Relaxed structures: I-42d AgAlS2(101) on Pm-3m BaSnO3(110)

3 cells of AgAlS2(101) on 4 of BaSnO3(110), with [1-3-1] along [1-12]; the film is strained by −0.8% and −3.7% in the plane and +2.7% along its normal. The learned potential PET-MAD placed the film on the substrate, for up to three pairs of terminations. DFT then relaxed up to 6 Å on each side of the interface, with the rest of the substrate held and the rest of the film rigid, and the same atoms of each slab alone.

The interface (24 Ag, 24 Al, 28 Ba, 84 O, 48 S and 28 Sn atoms), relaxed in r2SCAN+rVV10:
236
Lattice="8.2465 5.8312 0 -8.2465 5.8312 0 0 0 53.76" pbc="T T F"
O -6.184 4.471 6.686
O -2.061 4.471 6.686
O 2.063 4.471 6.686
O 6.186 4.47 6.686
Ba -4.122 5.684 7.695
Ba 0.001 5.684 7.695
Ba 4.124 5.684 7.695
Ba 0.001 11.515 7.695
O 0.001 2.621 7.838
O -4.122 8.452 7.838
O 0.001 8.452 7.838
O 4.124 8.452 7.838
Sn -2.06 2.974 7.935
Sn 2.063 2.974 7.935
Sn -2.06 8.805 7.935
Sn 2.063 8.805 7.935
O -6.185 7.136 9.134
O -2.061 7.136 9.134
O 2.062 7.136 9.134
O 6.185 7.136 9.134
O -2.065 4.23 9.507
O 2.058 4.23 9.507
O -2.065 10.061 9.507
O 2.058 10.061 9.507
O -0.001 0.017 10.765
Ba -0.002 2.889 10.816
Sn -6.185 5.826 10.77
O -4.124 5.848 10.765
Sn -2.062 5.826 10.77
O -0.001 5.848 10.765
Sn 2.061 5.826 10.77
O 4.123 5.848 10.765
Sn 6.184 5.826 10.77
Ba -4.126 8.72 10.816
Ba -0.003 8.72 10.816
Ba 4.121 8.72 10.816
O -2.062 1.458 12.238
O 2.062 1.458 12.238
O -6.185 4.373 12.238
O -2.062 4.373 12.238
O 2.062 4.373 12.238
O 6.185 4.373 12.238
O -2.062 7.289 12.238
O 2.062 7.289 12.238
Ba 0 0 13.696
O -4.123 2.916 13.696
Sn -2.062 2.916 13.696
O 0 2.916 13.696
Sn 2.062 2.916 13.696
O 4.123 2.916 13.696
Ba -4.123 5.831 13.696
Ba 0 5.831 13.696
Ba 4.123 5.831 13.696
Sn -2.062 8.747 13.696
O 0 8.747 13.696
Sn 2.062 8.747 13.696
O -2.062 1.458 15.154
O 2.062 1.458 15.154
O -6.185 4.373 15.154
O -2.062 4.373 15.154
O 2.062 4.373 15.154
O 6.185 4.373 15.154
O -2.062 7.289 15.154
O 2.062 7.289 15.154
O 0 0 16.612
Ba -4.123 2.916 16.612
Ba 0 2.916 16.612
Ba 4.123 2.916 16.612
Sn -6.185 5.831 16.612
O -4.123 5.831 16.612
Sn -2.062 5.831 16.612
O 0 5.831 16.612
Sn 2.062 5.831 16.612
O 4.123 5.831 16.612
Sn 6.185 5.831 16.612
Ba 0 8.747 16.612
O -2.062 1.458 18.07
O 2.062 1.458 18.07
O -6.185 4.373 18.07
O -2.062 4.373 18.07
O 2.062 4.373 18.07
O 6.185 4.373 18.07
O -2.062 7.289 18.07
O 2.062 7.289 18.07
Ba 0 0 19.527
O -4.123 2.916 19.527
Sn -2.062 2.916 19.527
O 0 2.916 19.527
Sn 2.062 2.916 19.527
O 4.123 2.916 19.527
Ba -4.123 5.831 19.527
Ba 0 5.831 19.527
Ba 4.123 5.831 19.527
Sn -2.062 8.747 19.527
O 0 8.747 19.527
Sn 2.062 8.747 19.527
O -2.062 1.458 20.985
O 2.062 1.458 20.985
O -6.185 4.373 20.985
O -2.062 4.373 20.985
O 2.062 4.373 20.985
O 6.185 4.373 20.985
O -2.062 7.289 20.985
O 2.062 7.289 20.985
Ba -4.107 2.915 22.406
Ba 4.103 2.912 22.393
Sn 2.057 5.8 22.436
Sn 6.18 5.841 22.45
O -0.002 5.851 22.413
O 4.117 5.877 22.439
Ba -0.009 8.749 22.383
O -0.005 11.652 22.433
Ba -0.001 2.891 22.452
Sn -6.188 5.847 22.466
Sn -2.058 5.819 22.456
O -4.119 5.871 22.463
O 2.029 4.19 23.664
O -2.062 4.288 23.816
O 2.112 10.154 23.794
O 6.135 4.416 23.902
O 2.031 7.155 24.048
O 6.201 7.193 24.015
O -6.261 7.09 24.135
O -1.973 7.143 24.052
O -4.098 8.488 25.029
O -0.043 8.864 25.119
O 4.095 8.66 25.23
Sn -2.093 8.771 25.244
Sn 2.03 8.786 25.213
O -0.003 2.698 25.349
Sn -2.066 2.911 25.325
Sn 2.097 2.95 25.353
Ba 0.07 5.723 25.41
Ba -4.096 5.73 25.515
Ba 4.097 5.822 25.467
Ba 8.214 5.818 25.554
O 2.097 4.617 26.333
O -1.866 4.449 26.602
O 2.081 10.057 26.722
O -2.544 9.828 26.872
S -5.218 7.753 27.73
S -2.26 1.732 27.776
S 0.259 7.706 27.938
Al 4.591 3.665 28.21
Al -1.599 3.886 28.256
Al 1.502 9.559 28.313
S 3.329 5.467 28.751
S 0.321 11.393 28.849
S -2.581 5.661 29.153
Al 1.497 1.552 29.389
Al 4.446 7.198 29.482
S 0.2 3.398 29.573
Al -1.122 7.263 29.65
S 3.115 9.007 29.762
S -2.477 9.009 30.033
Ag 1.704 5.118 30.693
Ag 7.095 5.154 30.879
Ag -4.155 5.1 31.117
S -5.635 7.1 31.346
S 5.562 7.088 31.434
S 0.119 6.985 31.49
Ag -0.883 3.113 31.845
Ag 1.781 8.913 31.906
Ag -3.92 8.822 32.067
S 2.962 4.927 32.912
S 0.27 10.698 32.945
S -2.47 4.852 32.954
Al -6.626 6.618 33.31
Al -1.128 6.618 33.31
Al 4.37 6.618 33.31
S 0.442 2.575 33.97
S -2.307 8.407 33.97
S 3.19 8.407 33.97
Al -3.875 4.364 34.632
Al 1.622 4.364 34.632
Al -1.127 10.195 34.632
S -5.267 6.072 35.01
S 0.231 6.072 35.01
S 5.729 6.072 35.01
Ag -1.092 2.12 35.929
Ag -3.841 7.951 35.929
Ag 1.657 7.951 35.929
S -2.743 3.947 36.533
S 2.755 3.947 36.533
S 0.006 9.778 36.533
Ag -6.592 5.774 37.138
Ag -1.094 5.774 37.138
Ag 4.404 5.774 37.138
S 0.233 1.824 38.057
S -2.515 7.655 38.057
S 2.982 7.655 38.057
Al -3.877 3.535 38.435
Al 1.621 3.535 38.435
Al -1.128 9.367 38.435
S -5.056 5.324 39.096
S 0.441 5.324 39.096
S 5.939 5.324 39.096
Al -1.127 1.282 39.758
Al -3.875 7.113 39.758
Al 1.622 7.113 39.758
S -2.518 2.99 40.135
S 2.98 2.99 40.135
S 0.231 8.821 40.135
Ag -6.589 4.869 41.054
Ag -1.092 4.869 41.054
Ag 4.406 4.869 41.054
S 0.006 0.865 41.658
S -2.743 6.696 41.658
S 2.755 6.696 41.658
Ag -3.852 2.724 42.248
Ag 1.646 2.724 42.248
Ag -1.103 8.555 42.248
S -5.283 4.579 43.203
S 0.215 4.579 43.203
S 5.713 4.579 43.203
Al -3.894 6.298 43.547
Al 1.604 6.298 43.547
Al 7.101 6.298 43.547
S -2.303 2.281 44.211
S 3.195 2.281 44.211
S 0.446 8.112 44.211
Al -1.084 4.025 44.996
Al 4.413 4.025 44.996
Al 1.664 9.856 44.996
S -7.904 5.874 45.191
S -2.406 5.874 45.191
S 3.092 5.874 45.191
Ag 1.342 2.284 45.866
Ag -1.407 8.116 45.866
Ag 4.09 8.116 45.866
Ag -4.148 5.052 46.558
Ag 1.35 5.052 46.558
Ag 6.848 5.052 46.558
S -0.403 3.573 47.059
S -3.152 9.404 47.059
S 2.346 9.404 47.059

The strained slab of I-42d AgAlS2(101) alone (24 Ag, 24 Al and 48 S atoms), relaxed in r2SCAN+rVV10:
96
Lattice="8.2465 5.8312 0 -8.2465 5.8312 0 0 0 33.6" pbc="T T F"
S -2.485 2.13 7.185
S 3.014 2.13 7.185
S 0.264 7.96 7.186
S -7.917 5.752 7.971
S -2.422 5.752 7.971
S 3.078 5.752 7.971
Al -1.517 3.771 8.178
Al 3.982 3.771 8.178
Al 1.232 9.602 8.179
Al 1.593 1.579 8.783
Al -1.157 7.409 8.784
Al 4.342 7.41 8.784
S 0.314 3.4 9.332
S -2.435 9.231 9.333
S 3.062 9.231 9.333
Ag -3.688 5.349 10.101
Ag 1.811 5.349 10.1
Ag 7.309 5.349 10.1
S -5.568 6.976 10.737
S -0.069 6.976 10.738
S 5.428 6.976 10.738
Ag -1.159 2.965 11.323
Ag -3.908 8.796 11.323
Ag 1.589 8.796 11.323
S -2.545 4.881 12.29
S 2.952 4.881 12.29
S 0.203 10.713 12.29
Al -6.674 6.612 12.657
Al -1.177 6.612 12.657
Al 4.321 6.612 12.657
S 0.393 2.57 13.318
S -2.356 8.401 13.318
S 3.142 8.401 13.318
Al -3.924 4.359 13.979
Al 1.574 4.359 13.979
Al -1.175 10.19 13.979
S -5.315 6.067 14.357
S 0.183 6.067 14.357
S 5.68 6.067 14.357
Ag -1.14 2.114 15.276
Ag -3.889 7.946 15.276
Ag 1.609 7.946 15.276
S -2.791 3.941 15.88
S 2.707 3.941 15.88
S -0.042 9.773 15.88
Ag -6.64 5.768 16.486
Ag -1.142 5.768 16.486
Ag 4.355 5.768 16.486
S 0.185 1.819 17.404
S -2.564 7.65 17.404
S 2.934 7.65 17.404
Al -3.925 3.53 17.783
Al 1.572 3.53 17.783
Al -1.176 9.361 17.783
S -5.104 5.319 18.443
S 0.393 5.319 18.443
S 5.891 5.319 18.443
Al -1.175 1.276 19.105
Al -3.924 7.107 19.105
Al 1.574 7.107 19.105
S -2.566 2.985 19.483
S 2.931 2.985 19.483
S 0.183 8.816 19.483
Ag -6.638 4.863 20.402
Ag -1.14 4.863 20.402
Ag 4.358 4.863 20.402
S -0.042 0.859 21.006
S -2.791 6.69 21.006
S 2.707 6.69 21.006
Ag 1.598 2.719 21.595
Ag -1.151 8.55 21.595
Ag 4.346 8.55 21.595
S -5.331 4.573 22.55
S 0.167 4.573 22.55
S 5.664 4.573 22.55
Al -3.942 6.292 22.894
Al 1.556 6.292 22.894
Al 7.053 6.292 22.894
S -2.351 2.276 23.558
S 3.147 2.276 23.558
S 0.398 8.107 23.558
Al -1.133 4.02 24.343
Al 4.365 4.02 24.343
Al 1.616 9.851 24.343
S -7.952 5.869 24.539
S -2.454 5.869 24.539
S 3.043 5.869 24.539
Ag 1.293 2.279 25.213
Ag -1.455 8.11 25.213
Ag 4.042 8.11 25.213
Ag -4.196 5.046 25.905
Ag 1.302 5.046 25.905
Ag 6.799 5.046 25.905
S -0.451 3.567 26.406
S 5.047 3.568 26.406
S 2.298 9.399 26.406

The interface (24 Ag, 24 Al, 28 Ba, 84 O, 48 S and 28 Sn atoms), relaxed in r2SCAN+rVV10:
236
Lattice="8.2465 5.8312 0 -8.2465 5.8312 0 0 0 53.76" pbc="T T F"
O -6.184 4.471 6.653
O -2.061 4.471 6.653
O 2.063 4.471 6.653
O 6.186 4.47 6.653
Ba -4.122 5.684 7.661
Ba 0.001 5.684 7.661
Ba 4.124 5.684 7.661
Ba 0.001 11.515 7.661
O 0.001 2.621 7.805
O -4.122 8.452 7.805
O 0.001 8.452 7.805
O 4.124 8.452 7.805
Sn -2.06 2.974 7.902
Sn 2.063 2.974 7.902
Sn -2.06 8.805 7.902
Sn 2.063 8.805 7.902
O -6.185 7.136 9.101
O -2.061 7.136 9.101
O 2.062 7.136 9.101
O 6.185 7.136 9.101
O -2.065 4.23 9.473
O 2.058 4.23 9.473
O -2.065 10.061 9.473
O 2.058 10.061 9.473
O -0.001 0.017 10.732
Sn -6.185 5.826 10.736
O -4.124 5.848 10.732
Sn -2.062 5.826 10.736
O -0.001 5.848 10.732
Sn 2.061 5.826 10.736
O 4.123 5.848 10.732
Sn 6.184 5.826 10.736
Ba -0.002 2.889 10.783
Ba -4.126 8.72 10.783
Ba -0.003 8.72 10.783
Ba 4.121 8.72 10.783
O -2.062 1.458 12.205
O 2.062 1.458 12.205
O -6.185 4.373 12.205
O -2.062 4.373 12.205
O 2.062 4.373 12.205
O 6.185 4.373 12.205
O -2.062 7.289 12.205
O 2.062 7.289 12.205
Ba 0 0 13.663
O -4.123 2.916 13.663
Sn -2.062 2.916 13.663
O 0 2.916 13.663
Sn 2.062 2.916 13.663
O 4.123 2.916 13.663
Ba -4.123 5.831 13.663
Ba 0 5.831 13.663
Ba 4.123 5.831 13.663
Sn -2.062 8.747 13.663
O 0 8.747 13.663
Sn 2.062 8.747 13.663
O -2.062 1.458 15.121
O 2.062 1.458 15.121
O -6.185 4.373 15.121
O -2.062 4.373 15.121
O 2.062 4.373 15.121
O 6.185 4.373 15.121
O -2.062 7.289 15.121
O 2.062 7.289 15.121
O 0 0 16.578
Ba -4.123 2.916 16.578
Ba 0 2.916 16.578
Ba 4.123 2.916 16.578
Sn -6.185 5.831 16.578
O -4.123 5.831 16.578
Sn -2.062 5.831 16.578
O 0 5.831 16.578
Sn 2.062 5.831 16.578
O 4.123 5.831 16.578
Sn 6.185 5.831 16.578
Ba 0 8.747 16.578
O -2.062 1.458 18.036
O 2.062 1.458 18.036
O -6.185 4.373 18.036
O -2.062 4.373 18.036
O 2.062 4.373 18.036
O 6.185 4.373 18.036
O -2.062 7.289 18.036
O 2.062 7.289 18.036
Ba 0 0 19.494
O -4.123 2.916 19.494
Sn -2.062 2.916 19.494
O 0 2.916 19.494
Sn 2.062 2.916 19.494
O 4.123 2.916 19.494
Ba -4.123 5.831 19.494
Ba 0 5.831 19.494
Ba 4.123 5.831 19.494
Sn -2.062 8.747 19.494
O 0 8.747 19.494
Sn 2.062 8.747 19.494
O -2.062 1.458 20.952
O 2.062 1.458 20.952
O -6.185 4.373 20.952
O -2.062 4.373 20.952
O 2.062 4.373 20.952
O 6.185 4.373 20.952
O -2.062 7.289 20.952
O 2.062 7.289 20.952
Ba 4.126 8.736 22.349
O 0.003 0.011 22.416
Ba 0.013 2.887 22.386
Sn -6.184 5.841 22.419
O -4.127 5.848 22.404
Sn -2.07 5.833 22.408
Sn 2.064 5.813 22.413
O 4.123 5.85 22.401
Sn 6.187 5.813 22.422
O -0.002 5.863 22.413
Ba -4.133 8.723 22.422
Ba -0.007 8.743 22.373
O -2.026 4.26 23.678
O -2.108 10.07 23.724
O 2.061 4.267 23.769
O 2.072 10.158 23.758
O 2.066 7.141 24.003
O 6.218 7.129 24.034
O -6.167 7.192 24.031
O -2.128 7.143 24.051
O 0.016 8.574 25.144
O 4.128 8.568 25.133
Sn -2.08 2.962 25.208
Sn 2.085 8.767 25.202
O -0.026 2.736 25.273
Ba -0.03 5.716 25.329
Sn -2.039 8.775 25.303
Sn 2.029 2.952 25.351
Ba 4.133 5.717 25.381
O -4.131 8.588 25.389
Ba -4.155 5.77 25.491
Ba 0.052 11.579 25.485
O -2.122 4.474 26.47
O 6.262 4.489 26.502
O 2.004 4.524 26.587
O 2.05 10.062 26.66
S -6.286 7.12 27.863
S -1.07 7.078 27.948
Ag 0.562 8.881 28.041
Ag -2.6 3.134 28.151
Ag 3.237 3.665 28.223
S 4.649 6.777 28.249
Ag 6.599 4.979 28.613
Ag 0.715 5.358 28.701
Ag -4.949 5.205 28.794
S -0.485 3.268 29.658
S -3.267 9.098 29.824
Al 0.934 1.539 29.872
S 2.31 8.975 29.85
Al -1.939 7.3 29.99
Al 3.682 7.216 30.16
S -0.246 11.353 30.525
S -3.094 5.439 30.563
S 2.335 5.493 30.723
Al -1.88 3.693 31.365
Al 3.513 3.708 31.44
Al 0.823 9.549 31.394
S 2.17 1.948 31.732
S -0.604 7.851 31.732
S 5.032 7.792 31.862
Ag -4.527 5.932 32.604
Ag 6.539 5.866 32.573
Ag 0.854 6.017 32.697
S -0.798 4.177 33.28
S 4.7 4.177 33.28
S 1.951 10.009 33.28
Ag 0.851 2.351 33.885
Ag -1.898 8.182 33.885
Ag 3.599 8.182 33.885
S -0.571 0.469 34.804
S -3.32 6.3 34.804
S 2.178 6.3 34.804
Al -1.933 4.589 35.182
Al 3.565 4.589 35.182
Al 0.816 10.42 35.182
S -3.112 2.8 35.843
S 2.386 2.8 35.843
S -0.363 8.631 35.843
Al -4.68 6.843 36.505
Al 0.818 6.843 36.505
Al 6.316 6.843 36.505
S -6.071 5.134 36.883
S -0.573 5.134 36.883
S 4.924 5.134 36.883
Ag 0.853 3.256 37.801
Ag -1.896 9.087 37.801
Ag 3.602 9.087 37.801
S -0.798 1.429 38.405
S -3.547 7.26 38.405
S 1.951 7.26 38.405
Ag -7.396 5.433 39.011
Ag -1.898 5.433 39.011
Ag 3.599 5.433 39.011
S -3.32 3.551 39.929
S 2.178 3.551 39.929
S -0.571 9.382 39.929
Al -1.933 1.84 40.308
Al -4.681 7.671 40.308
Al 0.816 7.671 40.308
S -5.861 5.882 40.968
S -0.363 5.882 40.968
S 5.135 5.882 40.968
Al -4.68 4.094 41.63
Al 0.818 4.094 41.63
Al -1.931 9.925 41.63
S -0.573 2.385 42.008
S -3.322 8.216 42.008
S 2.176 8.216 42.008
Ag -7.445 6.299 42.942
Ag -1.947 6.299 42.942
Ag 3.55 6.299 42.942
S -3.567 4.462 43.547
S 1.93 4.462 43.547
S -0.818 10.293 43.547
Ag -1.71 2.813 44.199
Ag 3.788 2.813 44.199
Ag 1.039 8.644 44.199
S -5.954 6.709 44.933
S -0.456 6.709 44.933
S 5.042 6.709 44.933
Al -4.669 4.898 45.499
Al 0.828 4.898 45.499
Al 6.326 4.898 45.499
Al 0.451 1.26 46.07
Al -2.298 7.091 46.07
Al 3.2 7.091 46.07
S -0.433 3.243 46.315
S -3.182 9.075 46.315
S 2.316 9.075 46.315
S -3.252 5.459 47.092
S 2.246 5.459 47.092
S -0.503 11.29 47.092

The strained slab of I-42d AgAlS2(101) alone (24 Ag, 24 Al and 48 S atoms), relaxed in r2SCAN+rVV10:
96
Lattice="8.2465 5.8312 0 -8.2465 5.8312 0 0 0 33.6" pbc="T T F"
S -6.723 6.827 7.201
S -1.226 6.827 7.201
S 4.272 6.827 7.201
Ag -2.185 2.455 7.647
Ag 3.313 2.455 7.647
Ag 0.564 8.286 7.647
Ag -4.944 5.536 8.363
Ag 0.554 5.535 8.362
Ag 6.051 5.536 8.363
S -0.488 3.314 9.048
S -3.236 9.145 9.048
S 2.261 9.145 9.048
Al 0.836 1.47 9.256
Al -1.913 7.301 9.256
Al 3.585 7.301 9.256
S -3.122 5.556 10.044
S 2.376 5.556 10.043
S -0.373 11.387 10.044
Al -1.963 3.742 10.703
Al 3.535 3.742 10.703
Al 0.785 9.573 10.703
S 2.14 2.031 11.038
S -0.609 7.862 11.038
S 4.889 7.862 11.038
Ag -4.678 6.004 12.005
Ag 0.82 6.004 12.005
Ag 6.317 6.004 12.005
S -0.813 4.139 12.592
S 4.685 4.139 12.592
S 1.936 9.97 12.592
Ag 0.836 2.312 13.198
Ag -1.913 8.143 13.198
Ag 3.584 8.143 13.198
S -0.586 0.43 14.116
S -3.335 6.261 14.116
S 2.163 6.261 14.116
Al -1.947 4.55 14.495
Al 3.55 4.55 14.495
Al 0.801 10.381 14.495
S -3.127 2.761 15.155
S 2.371 2.761 15.155
S -0.378 8.592 15.155
Al -4.695 6.804 15.817
Al 0.803 6.804 15.817
Al 6.301 6.804 15.817
S -6.086 5.096 16.195
S -0.588 5.096 16.195
S 4.909 5.095 16.195
Ag 0.838 3.217 17.114
Ag -1.911 9.048 17.114
Ag 3.587 9.048 17.114
S -0.813 1.39 17.718
S -3.562 7.221 17.718
S 1.936 7.221 17.718
Ag -7.411 5.394 18.323
Ag -1.913 5.394 18.323
Ag 3.584 5.394 18.323
S -3.335 3.513 19.242
S 2.163 3.513 19.242
S -0.586 9.344 19.242
Al -1.948 1.801 19.62
Al -4.696 7.633 19.62
Al 0.801 7.633 19.62
S -5.875 5.844 20.281
S -0.378 5.844 20.281
S 5.12 5.844 20.281
Al -4.695 4.055 20.942
Al 0.803 4.055 20.942
Al -1.946 9.886 20.942
S -0.588 2.347 21.32
S -3.337 8.178 21.32
S 2.161 8.178 21.32
Ag -7.46 6.26 22.255
Ag -1.962 6.26 22.255
Ag 3.535 6.26 22.255
S -3.582 4.423 22.86
S 1.915 4.423 22.86
S -0.833 10.255 22.86
Ag -1.725 2.774 23.511
Ag 3.773 2.774 23.511
Ag 1.024 8.605 23.511
S -5.969 6.67 24.246
S -0.471 6.67 24.246
S 5.027 6.67 24.246
Al -4.684 4.859 24.811
Al 0.813 4.859 24.811
Al 6.311 4.859 24.811
Al 0.436 1.221 25.382
Al -2.313 7.052 25.382
Al 3.185 7.052 25.382
S -0.448 3.205 25.627
S -3.197 9.036 25.627
S 2.301 9.036 25.627
S -3.267 5.42 26.405
S 2.231 5.42 26.405
S -0.518 11.251 26.405
